Relaxed structures from a DFT study of Ti at the (11-21)[1-100] symmetric tilt grain boundary in hcp Ru

They can include metastable forms and reference structures, such as a clean host or a free molecule. Learned potentials proposed many of the starting structures, and made any amorphous part.

A periodic cell (Ru159Ti), relaxed in r2SCAN with the first 28 atoms held:
160
Lattice="9.3673 0 0 -4.6836 8.9433 0 0 0 25.8807" pbc="T T T"
Ru 2.342 2.517 0
Ru 7.025 2.517 0
Ru 0 6.989 0
Ru 4.684 6.989 0
Ru 1.033 0.376 0.723
Ru 5.717 0.376 0.723
Ru -1.309 4.848 0.723
Ru 3.375 4.848 0.723
Ru 0.158 2.822 1.337
Ru 4.842 2.822 1.337
Ru -2.184 7.294 1.337
Ru 2.5 7.294 1.337
Ru 3.35 0.806 1.944
Ru 8.034 0.806 1.944
Ru 1.008 5.278 1.944
Ru 5.692 5.278 1.944
Ru 1.333 0.806 23.937
Ru 6.017 0.806 23.937
Ru -1.008 5.278 23.937
Ru 3.675 5.278 23.937
Ru -0.158 2.822 24.543
Ru 4.526 2.822 24.543
Ru -2.5 7.294 24.543
Ru 2.184 7.294 24.543
Ru 3.65 0.376 25.157
Ru 8.334 0.376 25.157
Ru 1.309 4.848 25.157
Ru 5.992 4.848 25.157
Ru 2.497 3.228 2.604
Ru 7.18 3.227 2.602
Ru 0.154 7.699 2.606
Ru 4.838 7.699 2.607
Ru 0.972 1.203 3.246
Ru 5.654 1.202 3.248
Ru -1.371 5.672 3.246
Ru 3.313 5.674 3.247
Ru 0.189 3.656 3.886
Ru 4.873 3.657 3.888
Ru -2.154 8.129 3.882
Ru 2.529 8.126 3.881
Ru 3.31 1.625 4.533
Ru 7.989 1.624 4.535
Ru 0.967 6.096 4.54
Ru 5.651 6.098 4.538
Ru 2.526 4.069 5.185
Ru 7.208 4.071 5.188
Ru 0.184 8.534 5.192
Ru 4.867 8.543 5.187
Ru 0.972 2.04 5.834
Ru 5.651 2.039 5.834
Ru -1.367 6.515 5.827
Ru 3.311 6.506 5.829
Ru 2.523 0.002 6.468
Ru 7.207 0.005 6.467
Ru 0.18 4.473 6.477
Ru 4.866 4.479 6.466
Ru 3.31 2.434 7.107
Ru 8.004 2.439 7.097
Ru 0.97 6.917 7.098
Ru 5.647 6.924 7.106
Ru -2.158 4.899 7.747
Ru 0.185 0.413 7.756
Ru 4.869 0.405 7.75
Ru 2.529 4.882 7.75
Ru 0.973 2.849 8.388
Ru 5.637 2.853 8.399
Ru -1.378 7.307 8.411
Ru 3.315 7.317 8.4
Ru 0.192 5.308 9.048
Ru 2.533 0.823 9.056
Ru 7.21 0.802 9.05
Ru 4.884 5.294 9.056
Ti -1.376 3.268 9.71
Ru 3.326 3.281 9.697
Ru -3.716 7.746 9.683
Ru 0.972 7.752 9.694
Ru 0.163 1.238 10.335
Ru 4.847 1.253 10.33
Ru -2.187 5.742 10.344
Ru 2.498 5.726 10.335
Ru 1.028 3.675 11.014
Ru 5.673 3.663 10.989
Ru -1.328 8.155 10.999
Ru 3.343 8.165 10.99
Ru 2.501 1.656 11.609
Ru 7.173 1.658 11.618
Ru 0.17 6.139 11.579
Ru 4.842 6.135 11.593
Ru 3.381 4.11 12.231
Ru -3.638 8.575 12.228
Ru 1.035 8.564 12.225
Ru -1.24 4.128 12.274
Ru -0.004 1.947 12.941
Ru 4.672 1.955 12.948
Ru -2.374 6.431 12.964
Ru 2.325 6.428 12.958
Ru 1.288 4.089 13.652
Ru 5.999 4.077 13.653
Ru -1.039 8.559 13.664
Ru 3.651 8.559 13.667
Ru 2.181 1.642 14.278
Ru 6.858 1.634 14.287
Ru -0.166 6.107 14.273
Ru 4.529 6.101 14.267
Ru -1.016 3.652 14.898
Ru 3.683 3.654 14.898
Ru -3.355 8.124 14.885
Ru 1.33 8.121 14.889
Ru 2.179 5.703 15.546
Ru -0.159 1.233 15.552
Ru 4.523 1.231 15.551
Ru -2.504 5.706 15.552
Ru 1.371 3.259 16.19
Ru 6.046 3.259 16.188
Ru -0.975 7.731 16.191
Ru 3.709 7.731 16.187
Ru 2.149 0.806 16.829
Ru 6.834 0.807 16.83
Ru -0.19 5.279 16.828
Ru 4.492 5.282 16.831
Ru -0.969 2.84 17.483
Ru 3.713 2.841 17.481
Ru -3.312 7.31 17.482
Ru 1.372 7.311 17.481
Ru -0.187 0.397 18.13
Ru 4.497 0.397 18.131
Ru -2.529 4.869 18.131
Ru 2.155 4.87 18.132
Ru 1.369 2.431 18.774
Ru 6.054 2.431 18.776
Ru -0.972 6.902 18.775
Ru 3.712 6.903 18.776
Ru -0.184 4.463 19.412
Ru 4.5 4.464 19.411
Ru -2.526 8.935 19.412
Ru 2.158 8.935 19.413
Ru -0.972 2.028 20.049
Ru 3.711 2.029 20.048
Ru -3.314 6.5 20.049
Ru 1.369 6.5 20.048
Ru 2.155 4.06 20.693
Ru 6.839 4.06 20.693
Ru -0.187 8.531 20.693
Ru 4.497 8.531 20.693
Ru 1.374 1.619 21.343
Ru 6.057 1.619 21.342
Ru -0.968 6.09 21.343
Ru 3.716 6.09 21.342
Ru -0.19 3.649 21.995
Ru 4.494 3.65 21.994
Ru -2.531 8.121 21.995
Ru 2.152 8.121 21.995
Ru 3.711 1.198 22.633
Ru 8.394 1.198 22.634
Ru 1.369 5.669 22.633
Ru 6.053 5.67 22.633
Ru 2.185 3.225 23.274
Ru 6.868 3.225 23.274
Ru -0.157 7.697 23.274
Ru 4.526 7.696 23.274

A slab (Ru159Ti, net moment 3 μB), relaxed in r2SCAN with the first 28 atoms held:
160
Lattice="9.3673 0 0 -4.6836 8.9433 0 0 0 37.85" pbc="T T F"
Ru 1.324 0.808 16.659
Ru 6.008 0.808 16.659
Ru -1.018 5.279 16.659
Ru 3.666 5.279 16.659
Ru -0.171 2.824 17.26
Ru 4.512 2.824 17.26
Ru -2.513 7.295 17.26
Ru 2.17 7.295 17.26
Ru 3.639 0.375 17.881
Ru 8.323 0.375 17.881
Ru 1.298 4.847 17.881
Ru 5.981 4.847 17.881
Ru 2.342 2.521 18.608
Ru 7.025 2.521 18.608
Ru 0 6.993 18.608
Ru 4.683 6.993 18.608
Ru 1.017 0.392 19.326
Ru 5.701 0.392 19.326
Ru -1.324 4.863 19.326
Ru 3.359 4.863 19.326
Ru 0.151 2.844 19.934
Ru 4.834 2.844 19.934
Ru -2.191 7.316 19.934
Ru 2.492 7.316 19.934
Ru 3.34 0.829 20.549
Ru 8.024 0.829 20.549
Ru 0.998 5.301 20.549
Ru 5.682 5.301 20.549
Ru 1.373 4.048 6.498
Ru 6.056 4.047 6.498
Ru -0.969 8.518 6.498
Ru 3.715 8.519 6.498
Ru 2.156 1.637 7.053
Ru 6.84 1.636 7.053
Ru -0.186 6.108 7.053
Ru 4.497 6.109 7.053
Ru -0.954 3.683 7.613
Ru 3.73 3.682 7.613
Ru -3.296 8.154 7.612
Ru 1.388 8.154 7.613
Ru -0.179 1.22 8.224
Ru 4.504 1.22 8.223
Ru -2.521 5.691 8.223
Ru 2.163 5.691 8.224
Ru 1.352 3.259 8.922
Ru 6.036 3.259 8.922
Ru -0.99 7.731 8.922
Ru 3.694 7.731 8.922
Ru 2.14 0.817 9.546
Ru 6.824 0.817 9.546
Ru -0.202 5.289 9.546
Ru 4.482 5.289 9.546
Ru -0.976 2.84 10.2
Ru 3.708 2.84 10.2
Ru -3.318 7.312 10.2
Ru 1.366 7.312 10.2
Ru -0.197 0.406 10.841
Ru 4.486 0.406 10.841
Ru -2.539 4.878 10.841
Ru 2.144 4.878 10.841
Ru 1.363 2.434 11.5
Ru 6.047 2.434 11.5
Ru -0.978 6.905 11.5
Ru 3.705 6.905 11.5
Ru -0.194 4.467 12.13
Ru 4.49 4.467 12.13
Ru -2.536 8.939 12.13
Ru 2.148 8.939 12.13
Ru -0.981 2.031 12.766
Ru 3.703 2.031 12.766
Ru -3.323 6.503 12.766
Ru 1.361 6.503 12.766
Ru 2.146 4.063 13.412
Ru 6.83 4.063 13.412
Ru -0.196 8.534 13.412
Ru 4.487 8.534 13.412
Ru 1.364 1.619 14.065
Ru 6.048 1.619 14.065
Ru -0.978 6.091 14.065
Ru 3.706 6.091 14.065
Ru -0.199 3.651 14.716
Ru 4.484 3.651 14.716
Ru -2.541 8.122 14.716
Ru 2.143 8.122 14.716
Ru 3.701 1.198 15.355
Ru 8.385 1.198 15.355
Ru 1.359 5.67 15.355
Ru 6.043 5.67 15.355
Ru 2.177 3.227 15.995
Ru 6.861 3.226 15.995
Ru -0.165 7.698 15.995
Ru 4.519 7.698 15.995
Ru 2.49 3.247 21.212
Ru 7.174 3.248 21.212
Ru 0.148 7.719 21.212
Ru 4.831 7.718 21.209
Ru 5.647 1.22 21.849
Ru 3.304 5.693 21.85
Ru 0.96 1.221 21.851
Ru -1.381 5.693 21.85
Ru 0.177 3.671 22.488
Ru 4.861 3.669 22.485
Ru -2.165 8.143 22.488
Ru 2.521 8.143 22.488
Ru 3.299 1.64 23.141
Ru 7.982 1.64 23.143
Ru 0.959 6.11 23.141
Ru 5.64 6.112 23.141
Ru 2.518 4.081 23.79
Ru 7.201 4.079 23.789
Ru 0.175 8.55 23.787
Ru 4.861 8.555 23.796
Ru 0.961 2.052 24.433
Ru 5.64 2.051 24.433
Ru -1.384 6.522 24.435
Ru 3.301 6.521 24.438
Ru 2.516 0.019 25.076
Ru 7.194 0.017 25.073
Ru 0.172 4.489 25.074
Ru 4.856 4.491 25.075
Ru 3.3 2.453 25.719
Ru 7.984 2.452 25.715
Ru 0.958 6.927 25.713
Ru 5.646 6.924 25.714
Ru 0.177 0.416 26.343
Ru 4.864 0.419 26.347
Ru -2.163 4.888 26.353
Ru 2.518 4.895 26.354
Ru 0.956 2.87 27.01
Ru 5.638 2.866 27.006
Ru -1.382 7.325 27.012
Ru 3.298 7.34 27.008
Ru 4.859 5.299 27.648
Ru 2.521 0.833 27.664
Ru 7.199 0.826 27.65
Ru 0.178 5.309 27.652
Ru -1.382 3.268 28.304
Ru 3.295 3.284 28.303
Ru 0.954 7.742 28.308
Ru -3.733 7.75 28.301
Ru 0.158 1.246 28.907
Ru 4.823 1.237 28.918
Ru -2.175 5.72 28.92
Ru 2.508 5.728 28.929
Ru 0.965 3.651 29.649
Ru 5.647 3.691 29.619
Ru -1.353 8.132 29.626
Ru 3.331 8.158 29.645
Ru 2.586 1.678 30.231
Ru 7.197 1.673 30.209
Ru 0.209 6.122 30.246
Ru 4.888 6.124 30.24
Ru -1.368 4.105 30.773
Ru 3.302 4.102 30.793
Ru -3.674 8.53 30.782
Ru 0.968 8.557 30.802
Ti 0.01 1.873 31.365
Ru 4.877 2.041 31.359
Ru -2.155 6.497 31.363
Ru 2.532 6.516 31.366

A slab (Ru160Ti, net moment 3.3 μB), relaxed in r2SCAN with the first 28 atoms held:
161
Lattice="9.3673 0 0 -4.6836 8.9433 0 0 0 37.85" pbc="T T F"
Ru 1.324 0.808 16.659
Ru 6.008 0.808 16.659
Ru -1.018 5.279 16.659
Ru 3.666 5.279 16.659
Ru -0.171 2.824 17.26
Ru 4.512 2.824 17.26
Ru -2.513 7.295 17.26
Ru 2.17 7.295 17.26
Ru 3.639 0.375 17.881
Ru 8.323 0.375 17.881
Ru 1.298 4.847 17.881
Ru 5.981 4.847 17.881
Ru 2.342 2.521 18.608
Ru 7.025 2.521 18.608
Ru 0 6.993 18.608
Ru 4.683 6.993 18.608
Ru 1.017 0.392 19.326
Ru 5.701 0.392 19.326
Ru -1.324 4.863 19.326
Ru 3.359 4.863 19.326
Ru 0.151 2.844 19.934
Ru 4.834 2.844 19.934
Ru -2.191 7.316 19.934
Ru 2.492 7.316 19.934
Ru 3.34 0.829 20.549
Ru 8.024 0.829 20.549
Ru 0.998 5.301 20.549
Ru 5.682 5.301 20.549
Ru 1.373 4.048 6.498
Ru 6.056 4.046 6.498
Ru -0.969 8.518 6.498
Ru 3.716 8.52 6.498
Ru 2.156 1.637 7.053
Ru 6.84 1.636 7.053
Ru -0.186 6.109 7.054
Ru 4.497 6.11 7.054
Ru -0.954 3.683 7.613
Ru 3.73 3.683 7.613
Ru -3.296 8.154 7.612
Ru 1.388 8.154 7.613
Ru -0.179 1.22 8.224
Ru 4.504 1.219 8.223
Ru -2.521 5.691 8.223
Ru 2.163 5.691 8.224
Ru 1.352 3.259 8.922
Ru 6.036 3.259 8.922
Ru -0.989 7.731 8.922
Ru 3.694 7.731 8.922
Ru 2.14 0.817 9.546
Ru 6.824 0.817 9.546
Ru -0.201 5.289 9.546
Ru 4.482 5.289 9.546
Ru -0.976 2.84 10.2
Ru 3.708 2.84 10.2
Ru -3.318 7.312 10.2
Ru 1.366 7.312 10.2
Ru -0.197 0.406 10.841
Ru 4.486 0.406 10.841
Ru -2.539 4.878 10.841
Ru 2.144 4.878 10.841
Ru 1.364 2.434 11.5
Ru 6.047 2.434 11.5
Ru -0.978 6.905 11.5
Ru 3.705 6.905 11.5
Ru -0.194 4.467 12.13
Ru 4.49 4.467 12.13
Ru -2.536 8.939 12.13
Ru 2.148 8.939 12.13
Ru -0.981 2.031 12.766
Ru 3.703 2.031 12.766
Ru -3.322 6.503 12.766
Ru 1.361 6.503 12.767
Ru 2.146 4.063 13.412
Ru 6.83 4.063 13.412
Ru -0.196 8.534 13.412
Ru 4.488 8.534 13.412
Ru 1.364 1.619 14.065
Ru 6.048 1.619 14.066
Ru -0.978 6.091 14.065
Ru 3.706 6.091 14.066
Ru -0.199 3.651 14.716
Ru 4.484 3.651 14.716
Ru -2.541 8.122 14.716
Ru 2.143 8.122 14.716
Ru 3.701 1.198 15.355
Ru 8.385 1.198 15.354
Ru 1.359 5.67 15.354
Ru 6.043 5.67 15.355
Ru 2.178 3.226 15.995
Ru 6.861 3.227 15.995
Ru -0.165 7.699 15.995
Ru 4.519 7.698 15.996
Ru 2.49 3.249 21.212
Ru 7.174 3.247 21.212
Ru 0.146 7.718 21.21
Ru 4.832 7.72 21.212
Ru 0.963 1.221 21.85
Ru 5.644 1.222 21.852
Ru -1.381 5.694 21.85
Ru 3.303 5.693 21.851
Ru 0.177 3.671 22.487
Ru 4.861 3.671 22.489
Ru -2.163 8.145 22.487
Ru 2.519 8.145 22.488
Ru 3.299 1.643 23.143
Ru 7.983 1.641 23.144
Ru 0.957 6.113 23.142
Ru 5.642 6.11 23.139
Ru 2.518 4.08 23.79
Ru 7.201 4.08 23.79
Ru 0.176 8.557 23.795
Ru 4.859 8.551 23.788
Ru 0.957 2.053 24.434
Ru 5.645 2.053 24.435
Ru -1.384 6.519 24.433
Ru 3.299 6.524 24.431
Ru 2.511 0.021 25.07
Ru 7.201 0.021 25.076
Ru 0.173 4.489 25.076
Ru 4.856 4.492 25.076
Ru 3.3 2.455 25.718
Ru 7.983 2.455 25.723
Ru 0.958 6.926 25.717
Ru 5.643 6.93 25.711
Ru 0.179 0.421 26.351
Ru 4.863 0.425 26.351
Ru -2.166 4.893 26.355
Ru 2.52 4.893 26.352
Ru 0.954 2.868 27.014
Ru 5.643 2.874 27.017
Ru -1.385 7.335 26.987
Ru 3.297 7.335 27.014
Ru 2.517 0.836 27.648
Ru 7.205 0.827 27.667
Ru 0.175 5.302 27.659
Ru 4.854 5.315 27.651
Ru -1.383 3.276 28.312
Ru 3.302 3.277 28.307
Ru -3.729 7.738 28.299
Ru 0.956 7.751 28.297
Ru 0.167 1.228 28.938
Ru 4.847 1.246 28.924
Ru -2.179 5.723 28.908
Ru 2.503 5.726 28.908
Ru 0.971 3.67 29.626
Ru 5.657 3.673 29.635
Ru 3.322 8.132 29.611
Ru -1.374 8.155 29.59
Ru 2.522 1.644 30.24
Ru 7.276 1.653 30.239
Ru 0.2 6.116 30.243
Ru 4.887 6.134 30.26
Ru -1.382 4.124 30.802
Ru 3.289 4.135 30.788
Ru -3.707 8.555 30.821
Ru 0.886 8.59 30.843
Ru 2.498 6.533 31.348
Ru 0.169 2.018 31.385
Ti 4.807 2.102 31.418
Ru -2.151 6.518 31.374
Ru -1.294 8.902 32.017

A slab (Ru160Ti, net moment 1.7 μB), relaxed in r2SCAN with the first 28 atoms held:
161
Lattice="9.3673 0 0 -4.6836 8.9433 0 0 0 37.85" pbc="T T F"
Ru 1.324 0.808 16.659
Ru 6.008 0.808 16.659
Ru -1.018 5.279 16.659
Ru 3.666 5.279 16.659
Ru -0.171 2.824 17.26
Ru 4.512 2.824 17.26
Ru -2.513 7.295 17.26
Ru 2.17 7.295 17.26
Ru 3.639 0.375 17.881
Ru 8.323 0.375 17.881
Ru 1.298 4.847 17.881
Ru 5.981 4.847 17.881
Ru 2.342 2.521 18.608
Ru 7.025 2.521 18.608
Ru 0 6.993 18.608
Ru 4.683 6.993 18.608
Ru 1.017 0.392 19.326
Ru 5.701 0.392 19.326
Ru -1.324 4.863 19.326
Ru 3.359 4.863 19.326
Ru 0.151 2.844 19.934
Ru 4.834 2.844 19.934
Ru -2.191 7.316 19.934
Ru 2.492 7.316 19.934
Ru 3.34 0.829 20.549
Ru 8.024 0.829 20.549
Ru 0.998 5.301 20.549
Ru 5.682 5.301 20.549
Ti -0.065 1.859 5.84
Ru 6.025 4.035 6.484
Ru 1.358 4.054 6.463
Ru -0.966 8.546 6.499
Ru 3.679 8.494 6.47
Ru 2.126 1.635 7.024
Ru 6.808 1.646 7.015
Ru -0.185 6.102 7.048
Ru 4.5 6.116 7.041
Ru -0.971 3.648 7.578
Ru 3.719 3.677 7.606
Ru -3.319 8.137 7.594
Ru 1.366 8.158 7.6
Ru -2.518 5.692 8.214
Ru 2.173 5.72 8.24
Ru -0.182 1.205 8.263
Ru 4.521 1.214 8.267
Ru 1.359 3.261 8.899
Ru 6.046 3.262 8.914
Ru -0.992 7.731 8.919
Ru 3.696 7.722 8.94
Ru 2.142 0.811 9.548
Ru 6.824 0.816 9.542
Ru -0.197 5.303 9.549
Ru 4.489 5.282 9.546
Ru -0.975 2.84 10.201
Ru 3.702 2.837 10.199
Ru -3.32 7.315 10.192
Ru 1.36 7.309 10.194
Ru 4.484 0.405 10.847
Ru -2.535 4.883 10.833
Ru 2.143 4.876 10.832
Ru -0.195 0.398 10.871
Ru 1.363 2.437 11.494
Ru 6.049 2.437 11.494
Ru -0.979 6.907 11.502
Ru 3.703 6.899 11.496
Ru -0.193 4.467 12.129
Ru 4.489 4.468 12.127
Ru -2.533 8.941 12.129
Ru 2.148 8.94 12.129
Ru -0.985 2.034 12.772
Ru 3.706 2.031 12.769
Ru -3.322 6.5 12.765
Ru 1.362 6.503 12.766
Ru 2.146 4.062 13.411
Ru 6.829 4.062 13.411
Ru -0.196 8.534 13.418
Ru 4.487 8.534 13.41
Ru 1.363 1.621 14.066
Ru 6.047 1.62 14.065
Ru -0.979 6.09 14.064
Ru 3.705 6.09 14.066
Ru 4.485 3.65 14.715
Ru -0.199 3.651 14.714
Ru -2.542 8.123 14.715
Ru 2.144 8.122 14.717
Ru 3.7 1.198 15.355
Ru 8.386 1.198 15.354
Ru 1.359 5.67 15.352
Ru 6.042 5.671 15.353
Ru 2.177 3.227 15.994
Ru 6.862 3.227 15.995
Ru -0.164 7.698 15.995
Ru 4.519 7.698 15.996
Ru 2.49 3.248 21.212
Ru 7.174 3.248 21.212
Ru 0.148 7.72 21.213
Ru 4.832 7.719 21.212
Ru 0.962 1.221 21.85
Ru 5.645 1.222 21.85
Ru -1.38 5.693 21.85
Ru 3.304 5.693 21.85
Ru 0.177 3.672 22.487
Ru 4.861 3.672 22.487
Ru -2.165 8.143 22.487
Ru 2.519 8.144 22.487
Ru 3.298 1.64 23.141
Ru 7.982 1.64 23.141
Ru 0.957 6.112 23.141
Ru 5.64 6.111 23.141
Ru 2.517 4.081 23.789
Ru 7.201 4.081 23.789
Ru 0.176 8.552 23.789
Ru 4.859 8.552 23.789
Ru 0.957 2.053 24.435
Ru 5.641 2.053 24.435
Ru -1.385 6.524 24.435
Ru 3.299 6.524 24.435
Ru 2.515 0.02 25.076
Ru 7.199 0.02 25.076
Ru 0.173 4.492 25.076
Ru 4.857 4.492 25.076
Ru 3.3 2.455 25.716
Ru 7.984 2.456 25.716
Ru 0.958 6.927 25.716
Ru 5.642 6.927 25.716
Ru 0.176 0.423 26.351
Ru 4.86 0.423 26.351
Ru -2.165 4.894 26.351
Ru 2.518 4.894 26.351
Ru 0.955 2.869 27.009
Ru 5.639 2.869 27.009
Ru -1.387 7.341 27.009
Ru 3.297 7.341 27.009
Ru 2.52 0.831 27.649
Ru 7.203 0.831 27.649
Ru 0.178 5.302 27.649
Ru 4.862 5.302 27.65
Ru -1.389 3.279 28.304
Ru 3.295 3.279 28.304
Ru -3.731 7.751 28.304
Ru 0.953 7.751 28.304
Ru 0.164 1.25 28.926
Ru 4.847 1.25 28.927
Ru -2.178 5.721 28.927
Ru 2.505 5.721 28.927
Ru 0.974 3.681 29.625
Ru 5.658 3.681 29.625
Ru -1.368 8.153 29.625
Ru 3.316 8.153 29.625
Ru 2.541 1.672 30.236
Ru 7.225 1.672 30.236
Ru 0.2 6.144 30.236
Ru 4.883 6.144 30.236
Ru -1.375 4.098 30.796
Ru 3.309 4.098 30.796
Ru -3.717 8.571 30.795
Ru 0.967 8.57 30.795
Ru 0.185 2.038 31.351
Ru 4.869 2.038 31.352
Ru -2.157 6.509 31.352
Ru 2.527 6.51 31.352

A slab (Ru159Ti, net moment 3.1 μB), relaxed in r2SCAN with the first 28 atoms held:
160
Lattice="9.3673 0 0 -4.6836 8.9433 0 0 0 37.85" pbc="T T F"
Ru 1.324 0.808 16.659
Ru 6.008 0.808 16.659
Ru -1.018 5.279 16.659
Ru 3.666 5.279 16.659
Ru -0.171 2.824 17.26
Ru 4.512 2.824 17.26
Ru -2.513 7.295 17.26
Ru 2.17 7.295 17.26
Ru 3.639 0.375 17.881
Ru 8.323 0.375 17.881
Ru 1.298 4.847 17.881
Ru 5.981 4.847 17.881
Ru 2.342 2.521 18.608
Ru 7.025 2.521 18.608
Ru 0 6.993 18.608
Ru 4.683 6.993 18.608
Ru 1.017 0.392 19.326
Ru 5.701 0.392 19.326
Ru -1.324 4.863 19.326
Ru 3.359 4.863 19.326
Ru 0.151 2.844 19.934
Ru 4.834 2.844 19.934
Ru -2.191 7.316 19.934
Ru 2.492 7.316 19.934
Ru 3.34 0.829 20.549
Ru 8.024 0.829 20.549
Ru 0.998 5.301 20.549
Ru 5.682 5.301 20.549
Ru 1.373 4.047 6.498
Ru 6.057 4.047 6.498
Ru -0.969 8.519 6.498
Ru 3.715 8.519 6.498
Ru 2.156 1.637 7.053
Ru 6.84 1.637 7.053
Ru -0.186 6.109 7.054
Ru 4.498 6.109 7.053
Ru -0.954 3.683 7.613
Ru 3.73 3.683 7.613
Ru -3.296 8.154 7.612
Ru 1.388 8.154 7.612
Ru -0.179 1.22 8.224
Ru 4.504 1.22 8.223
Ru -2.521 5.691 8.223
Ru 2.163 5.691 8.223
Ru 1.352 3.259 8.922
Ru 6.036 3.259 8.922
Ru -0.989 7.731 8.922
Ru 3.694 7.731 8.922
Ru 2.14 0.817 9.546
Ru 6.824 0.817 9.546
Ru -0.201 5.289 9.546
Ru 4.482 5.289 9.546
Ru -0.976 2.84 10.2
Ru 3.708 2.84 10.2
Ru -3.318 7.312 10.2
Ru 1.366 7.312 10.2
Ru -0.197 0.407 10.841
Ru 4.486 0.407 10.841
Ru -2.539 4.878 10.841
Ru 2.144 4.878 10.841
Ru 1.364 2.434 11.5
Ru 6.047 2.434 11.5
Ru -0.978 6.906 11.5
Ru 3.705 6.906 11.5
Ru -0.194 4.467 12.13
Ru 4.49 4.467 12.13
Ru -2.536 8.939 12.13
Ru 2.148 8.939 12.13
Ru -0.981 2.031 12.766
Ru 3.703 2.031 12.766
Ru -3.322 6.503 12.766
Ru 1.361 6.503 12.766
Ru 2.146 4.063 13.412
Ru 6.83 4.063 13.412
Ru -0.196 8.534 13.412
Ru 4.488 8.534 13.412
Ru 1.364 1.62 14.065
Ru 6.048 1.619 14.065
Ru -0.978 6.091 14.065
Ru 3.706 6.091 14.066
Ru -0.2 3.651 14.716
Ru 4.484 3.651 14.716
Ru -2.541 8.122 14.716
Ru 2.143 8.122 14.716
Ru 3.701 1.198 15.355
Ru 8.385 1.198 15.355
Ru 1.359 5.67 15.355
Ru 6.043 5.67 15.354
Ru 2.178 3.226 15.995
Ru 6.861 3.227 15.995
Ru -0.164 7.698 15.995
Ru 4.519 7.698 15.995
Ru 2.49 3.247 21.213
Ru 7.174 3.247 21.212
Ru 0.148 7.72 21.213
Ru 4.832 7.72 21.212
Ru -1.38 5.694 21.85
Ru 3.303 5.693 21.85
Ru 0.962 1.221 21.852
Ru 5.645 1.222 21.851
Ru 0.177 3.671 22.488
Ru 4.861 3.673 22.488
Ru -2.163 8.145 22.491
Ru 2.519 8.143 22.486
Ru 3.3 1.641 23.14
Ru 7.982 1.64 23.141
Ru 0.957 6.111 23.143
Ru 5.64 6.111 23.143
Ru 2.517 4.079 23.79
Ru 7.2 4.081 23.788
Ru 0.175 8.553 23.789
Ru 4.858 8.552 23.787
Ru 0.957 2.053 24.437
Ru 5.641 2.052 24.436
Ru -1.383 6.521 24.433
Ru 3.299 6.526 24.43
Ru 2.517 0.018 25.073
Ru 7.197 0.02 25.073
Ru 0.174 4.49 25.081
Ru 4.854 4.493 25.074
Ru 3.303 2.455 25.719
Ru 7.984 2.459 25.714
Ru 0.956 6.923 25.722
Ru 5.642 6.928 25.713
Ru 0.171 0.423 26.353
Ru 4.864 0.427 26.355
Ru -2.163 4.891 26.353
Ru 2.514 4.9 26.35
Ru 0.959 2.865 27.022
Ru 5.64 2.874 27.004
Ru -1.386 7.336 27.006
Ru 3.291 7.336 27.009
Ru 2.504 0.832 27.638
Ru 7.206 0.824 27.657
Ru 0.178 5.301 27.657
Ru 4.858 5.319 27.651
Ru -1.38 3.276 28.304
Ru 3.287 3.276 28.31
Ru -3.728 7.747 28.297
Ru 0.95 7.752 28.314
Ru 0.177 1.239 28.91
Ru 4.864 1.26 28.927
Ru -2.184 5.705 28.92
Ru 2.501 5.699 28.935
Ru 5.662 3.683 29.599
Ru -1.385 8.144 29.607
Ru 3.3 8.145 29.607
Ru 0.973 3.67 29.658
Ru 7.229 1.663 30.234
Ru 4.881 6.149 30.228
Ru 0.199 6.146 30.252
Ti 2.627 1.629 30.351
Ru -1.383 4.12 30.789
Ru 3.37 4.086 30.808
Ru -3.755 8.551 30.812
Ru 0.929 8.59 30.801
Ru 0.124 1.928 31.368
Ru 4.897 2.103 31.392
Ru -2.157 6.547 31.353
Ru 2.508 6.517 31.351
